Relaxed structures from a DFT study of these cases:
- 3-hexyne adsorbed on bare Cu(111)
- the reaction hexyne → C6H9* + H* (by C-H scission; hexyne = 3-hexyne) on bare Cu(111)

They can include metastable forms and reference structures, such as a clean host or a free molecule. Learned potentials proposed many of the starting structures, and made any amorphous part.

A slab (C6Cu64H10), relaxed in r2SCAN+rVV10 with the first 32 atoms held:
80
Lattice="10.07 0 0 -5.035 8.7209 0 0 0 27.5" pbc="T T F"
Cu 0 1.454 6
Cu 2.518 1.454 6
Cu 5.035 1.454 6
Cu 7.552 1.454 6
Cu -1.259 3.634 6
Cu 1.259 3.634 6
Cu 3.776 3.634 6
Cu 6.294 3.634 6
Cu -2.518 5.814 6
Cu 0 5.814 6
Cu 2.518 5.814 6
Cu 5.035 5.814 6
Cu -3.776 7.994 6
Cu -1.259 7.994 6
Cu 1.259 7.994 6
Cu 3.776 7.994 6
Cu 1.259 0.727 8.056
Cu 3.776 0.727 8.056
Cu 6.294 0.727 8.056
Cu 8.811 0.727 8.056
Cu 0 2.907 8.056
Cu 2.518 2.907 8.056
Cu 5.035 2.907 8.056
Cu 7.552 2.907 8.056
Cu -1.259 5.087 8.056
Cu 1.259 5.087 8.056
Cu 3.776 5.087 8.056
Cu 6.294 5.087 8.056
Cu -2.518 7.267 8.056
Cu 0 7.267 8.056
Cu 2.518 7.267 8.056
Cu 5.035 7.267 8.056
Cu -0.007 0.016 10.081
Cu 1.25 2.189 10.085
Cu 3.782 2.166 10.112
Cu 6.276 2.168 10.11
Cu 8.804 2.188 10.088
Cu -0.006 4.395 10.119
Cu 2.509 4.359 10.089
Cu 5.027 4.356 10.099
Cu 7.547 4.362 10.092
Cu 3.774 6.543 10.098
Cu 6.283 6.543 10.102
Cu -1.27 6.556 10.112
Cu 1.258 6.555 10.11
Cu -2.516 8.715 10.122
Cu -0.006 8.704 10.104
Cu 2.504 8.715 10.119
Cu -0.01 1.47 12.133
Cu 2.468 1.476 12.123
Cu 7.577 1.474 12.125
Cu -1.266 3.648 12.122
Cu 1.247 3.648 12.123
Cu 3.771 3.617 12.125
Cu 6.277 3.618 12.122
Cu -2.561 5.794 12.122
Cu 2.545 5.791 12.116
Cu 5.025 5.797 12.145
Cu -3.83 7.994 12.126
Cu 3.81 7.991 12.124
Cu 5.02 1.389 12.189
Cu -0.006 5.869 12.186
Cu -1.39 7.998 12.236
Cu 1.37 7.992 12.234
C -0.027 7.3 13.667
C 0.008 8.674 13.669
H -2.079 5.642 14.64
H 7.102 1.596 14.653
H 4.625 1.75 14.79
H 0.399 5.504 14.787
C 5.112 0.782 14.94
C -0.095 6.468 14.937
C 6.551 1.008 15.397
C -1.535 6.232 15.387
H 7.083 0.063 15.525
H -2.073 7.173 15.515
H 4.547 0.268 15.727
H 0.463 6.985 15.727
H 6.575 1.555 16.341
H -1.559 5.683 16.331

A slab (C6Cu64H10), relaxed in r2SCAN+rVV10 with the first 32 atoms held:
80
Lattice="10.07 0 0 -5.035 8.7209 0 0 0 27.5" pbc="T T F"
Cu 0 1.454 6
Cu 2.518 1.454 6
Cu 5.035 1.454 6
Cu 7.552 1.454 6
Cu -1.259 3.634 6
Cu 1.259 3.634 6
Cu 3.776 3.634 6
Cu 6.294 3.634 6
Cu -2.518 5.814 6
Cu 0 5.814 6
Cu 2.518 5.814 6
Cu 5.035 5.814 6
Cu -3.776 7.994 6
Cu -1.259 7.994 6
Cu 1.259 7.994 6
Cu 3.776 7.994 6
Cu 1.259 0.727 8.056
Cu 3.776 0.727 8.056
Cu 6.294 0.727 8.056
Cu 8.811 0.727 8.056
Cu 0 2.907 8.056
Cu 2.518 2.907 8.056
Cu 5.035 2.907 8.056
Cu 7.552 2.907 8.056
Cu -1.259 5.087 8.056
Cu 1.259 5.087 8.056
Cu 3.776 5.087 8.056
Cu 6.294 5.087 8.056
Cu -2.518 7.267 8.056
Cu 0 7.267 8.056
Cu 2.518 7.267 8.056
Cu 5.035 7.267 8.056
Cu 2.524 0 10.125
Cu 5.015 0.003 10.113
Cu 10.059 0.003 10.084
Cu 1.242 2.177 10.081
Cu 3.766 2.19 10.098
Cu 6.29 2.185 10.09
Cu 8.801 2.182 10.087
Cu -2.516 4.383 10.11
Cu -0.002 4.376 10.119
Cu 2.514 4.362 10.1
Cu 5.034 4.37 10.099
Cu -3.76 6.543 10.113
Cu 1.245 6.533 10.111
Cu 3.773 6.548 10.09
Cu -1.247 6.555 10.105
Cu 2.485 8.708 10.116
Cu -0.019 1.452 12.133
Cu 2.493 1.498 12.128
Cu 5.028 1.505 12.116
Cu 7.534 1.451 12.117
Cu -1.264 3.6 12.12
Cu 1.277 3.603 12.124
Cu 3.785 3.651 12.145
Cu 6.297 3.655 12.12
Cu 2.549 5.803 12.121
Cu 5.047 5.827 12.126
Cu -3.82 8.024 12.123
Cu 3.759 7.996 12.122
Cu 0.054 5.715 12.237
Cu -2.467 5.861 12.191
Cu 1.207 7.972 12.179
Cu -1.324 8.104 12.247
C -1.217 6.552 13.694
C -0.039 7.256 13.665
H -2.334 4.05 14.535
H 1.387 8.543 14.65
H 2.272 6.196 14.79
H -2.983 6.401 14.901
C 0.724 7.708 14.898
C -1.924 6.139 14.973
H -0.76 4.322 15.279
C -1.802 4.648 15.283
C 1.548 6.582 15.515
H 0.004 8.099 15.627
H 0.916 5.75 15.828
H -1.51 6.717 15.808
H -2.233 4.425 16.261
H 2.101 6.943 16.384

A slab (C6Cu64H10), relaxed in r2SCAN+rVV10 with the first 32 atoms held:
80
Lattice="10.07 0 0 -5.035 8.7209 0 0 0 27.5" pbc="T T F"
Cu 0 1.454 6
Cu 2.518 1.454 6
Cu 5.035 1.454 6
Cu 7.552 1.454 6
Cu -1.259 3.634 6
Cu 1.259 3.634 6
Cu 3.776 3.634 6
Cu 6.294 3.634 6
Cu -2.518 5.814 6
Cu 0 5.814 6
Cu 2.518 5.814 6
Cu 5.035 5.814 6
Cu -3.776 7.994 6
Cu -1.259 7.994 6
Cu 1.259 7.994 6
Cu 3.776 7.994 6
Cu 1.259 0.727 8.056
Cu 3.776 0.727 8.056
Cu 6.294 0.727 8.056
Cu 8.811 0.727 8.056
Cu 0 2.907 8.056
Cu 2.518 2.907 8.056
Cu 5.035 2.907 8.056
Cu 7.552 2.907 8.056
Cu -1.259 5.087 8.056
Cu 1.259 5.087 8.056
Cu 3.776 5.087 8.056
Cu 6.294 5.087 8.056
Cu -2.518 7.267 8.056
Cu 0 7.267 8.056
Cu 2.518 7.267 8.056
Cu 5.035 7.267 8.056
Cu 0 0.002 10.084
Cu 5.042 0.001 10.113
Cu 7.536 0 10.119
Cu -1.253 2.177 10.081
Cu 1.257 2.181 10.086
Cu 3.769 2.183 10.089
Cu 6.289 2.186 10.1
Cu -0.009 4.375 10.118
Cu 2.504 4.381 10.108
Cu 5.023 4.368 10.097
Cu 7.544 4.36 10.097
Cu -1.258 6.533 10.111
Cu 3.75 6.542 10.11
Cu 6.285 6.547 10.088
Cu 1.235 6.553 10.102
Cu -2.496 8.708 10.119
Cu 0.005 1.452 12.131
Cu 2.518 1.452 12.121
Cu 5.023 1.499 12.121
Cu 7.564 1.498 12.124
Cu -1.294 3.605 12.122
Cu 1.249 3.6 12.124
Cu 6.267 3.649 12.142
Cu 3.755 3.653 12.12
Cu -2.567 5.801 12.116
Cu 5.008 5.823 12.124
Cu -3.774 7.995 12.123
Cu 3.806 8.022 12.121
Cu -0.074 5.718 12.231
Cu 2.452 5.854 12.187
Cu -1.223 7.973 12.189
Cu 1.314 8.103 12.232
C 1.201 6.556 13.667
C 0.028 7.273 13.667
H 4.708 1.16 14.649
H 1.571 3.947 14.648
H 2.963 6.003 14.788
H -1.732 7.834 14.787
C 1.881 6.075 14.937
C -0.651 7.756 14.937
C 4.927 0.387 15.394
C 1.346 4.719 15.393
H 6.011 0.358 15.524
H 0.261 4.741 15.521
H 1.725 6.821 15.725
H -0.499 7.007 15.724
H 4.467 0.689 16.337
H 1.805 4.42 16.337

A slab (C6Cu64H10), relaxed in r2SCAN+rVV10 with the first 32 atoms held:
80
Lattice="10.07 0 0 -5.035 8.7209 0 0 0 27.5" pbc="T T F"
Cu 0 1.454 6
Cu 2.518 1.454 6
Cu 5.035 1.454 6
Cu 7.552 1.454 6
Cu -1.259 3.634 6
Cu 1.259 3.634 6
Cu 3.776 3.634 6
Cu 6.294 3.634 6
Cu -2.518 5.814 6
Cu 0 5.814 6
Cu 2.518 5.814 6
Cu 5.035 5.814 6
Cu -3.776 7.994 6
Cu -1.259 7.994 6
Cu 1.259 7.994 6
Cu 3.776 7.994 6
Cu 1.259 0.727 8.056
Cu 3.776 0.727 8.056
Cu 6.294 0.727 8.056
Cu 8.811 0.727 8.056
Cu 0 2.907 8.056
Cu 2.518 2.907 8.056
Cu 5.035 2.907 8.056
Cu 7.552 2.907 8.056
Cu -1.259 5.087 8.056
Cu 1.259 5.087 8.056
Cu 3.776 5.087 8.056
Cu 6.294 5.087 8.056
Cu -2.518 7.267 8.056
Cu 0 7.267 8.056
Cu 2.518 7.267 8.056
Cu 5.035 7.267 8.056
Cu 0 0.003 10.083
Cu 5.042 0.002 10.112
Cu 7.536 0.001 10.119
Cu -1.254 2.178 10.081
Cu 1.257 2.183 10.086
Cu 3.769 2.184 10.089
Cu 6.289 2.188 10.1
Cu -0.01 4.376 10.118
Cu 2.504 4.382 10.108
Cu 5.023 4.369 10.097
Cu 7.544 4.361 10.097
Cu -1.258 6.534 10.112
Cu 3.75 6.543 10.11
Cu 6.285 6.548 10.088
Cu 1.235 6.554 10.103
Cu -2.496 8.709 10.119
Cu 0.004 1.453 12.132
Cu 2.517 1.452 12.12
Cu 5.023 1.499 12.121
Cu 7.564 1.498 12.124
Cu -1.294 3.606 12.122
Cu 1.249 3.602 12.124
Cu 6.267 3.65 12.142
Cu 3.756 3.654 12.12
Cu -2.568 5.801 12.116
Cu 5.007 5.824 12.123
Cu -3.773 7.996 12.122
Cu 3.806 8.023 12.121
Cu -0.074 5.72 12.231
Cu 2.452 5.854 12.186
Cu -1.223 7.974 12.189
Cu 1.313 8.103 12.231
C 1.201 6.554 13.667
C 0.029 7.273 13.666
H 4.7 1.159 14.642
H 1.584 3.95 14.65
H 2.965 6.012 14.789
H -1.73 7.826 14.791
C 1.883 6.079 14.938
C -0.649 7.754 14.938
C 4.925 0.389 15.389
C 1.354 4.721 15.394
H 6.009 0.366 15.516
H 0.27 4.737 15.522
H 1.723 6.825 15.726
H -0.49 7.009 15.726
H 4.467 0.693 16.333
H 1.815 4.425 16.338

A slab (C6Cu64H10), relaxed in r2SCAN+rVV10 with the first 32 atoms held:
80
Lattice="10.07 0 0 -5.035 8.7209 0 0 0 27.5" pbc="T T F"
Cu 0 1.454 6
Cu 2.518 1.454 6
Cu 5.035 1.454 6
Cu 7.552 1.454 6
Cu -1.259 3.634 6
Cu 1.259 3.634 6
Cu 3.776 3.634 6
Cu 6.294 3.634 6
Cu -2.518 5.814 6
Cu 0 5.814 6
Cu 2.518 5.814 6
Cu 5.035 5.814 6
Cu -3.776 7.994 6
Cu -1.259 7.994 6
Cu 1.259 7.994 6
Cu 3.776 7.994 6
Cu 1.259 0.727 8.056
Cu 3.776 0.727 8.056
Cu 6.294 0.727 8.056
Cu 8.811 0.727 8.056
Cu 0 2.907 8.056
Cu 2.518 2.907 8.056
Cu 5.035 2.907 8.056
Cu 7.552 2.907 8.056
Cu -1.259 5.087 8.056
Cu 1.259 5.087 8.056
Cu 3.776 5.087 8.056
Cu 6.294 5.087 8.056
Cu -2.518 7.267 8.056
Cu 0 7.267 8.056
Cu 2.518 7.267 8.056
Cu 5.035 7.267 8.056
Cu 2.495 0.012 10.122
Cu 5.023 0.018 10.098
Cu 7.559 0.004 10.127
Cu 10.043 0.013 10.107
Cu 1.26 2.178 10.121
Cu 3.775 2.18 10.062
Cu 6.3 2.167 10.14
Cu 8.81 2.172 10.129
Cu 2.531 4.347 10.093
Cu -0.003 4.366 10.086
Cu 5.026 4.351 10.097
Cu 7.542 4.365 10.083
Cu -1.269 6.546 10.091
Cu 1.252 6.538 10.084
Cu -3.791 6.567 10.111
Cu 3.77 6.55 10.11
Cu -1.261 3.692 12.099
Cu 1.244 3.68 12.115
Cu 6.31 3.653 12.121
Cu -2.542 5.838 12.126
Cu -0.026 5.827 12.137
Cu 2.483 5.781 12.112
Cu 5.03 5.771 12.12
Cu -1.286 7.982 12.12
Cu 1.204 7.964 12.09
Cu 0.075 1.533 12.202
Cu 2.556 1.483 12.174
Cu 5.022 1.458 12.181
Cu 7.54 1.458 12.232
Cu 3.774 3.63 12.183
Cu 3.724 7.881 12.207
Cu -3.828 8.032 12.194
H 3.791 2.185 13.152
C 10.02 0.043 13.671
C 8.782 0.59 13.708
C 7.751 1.253 14.349
H 6.855 0.678 14.577
H -1.258 3.088 14.753
H -3.367 8.117 14.806
H 5.091 6.224 14.877
C -4.43 8.316 14.973
C 7.966 2.514 15.14
H 7.081 3.152 15.12
C 4.966 7.078 15.552
H 0.541 0.43 15.68
H 3.895 7.24 15.69
H 8.176 2.261 16.187
H 5.405 6.818 16.516
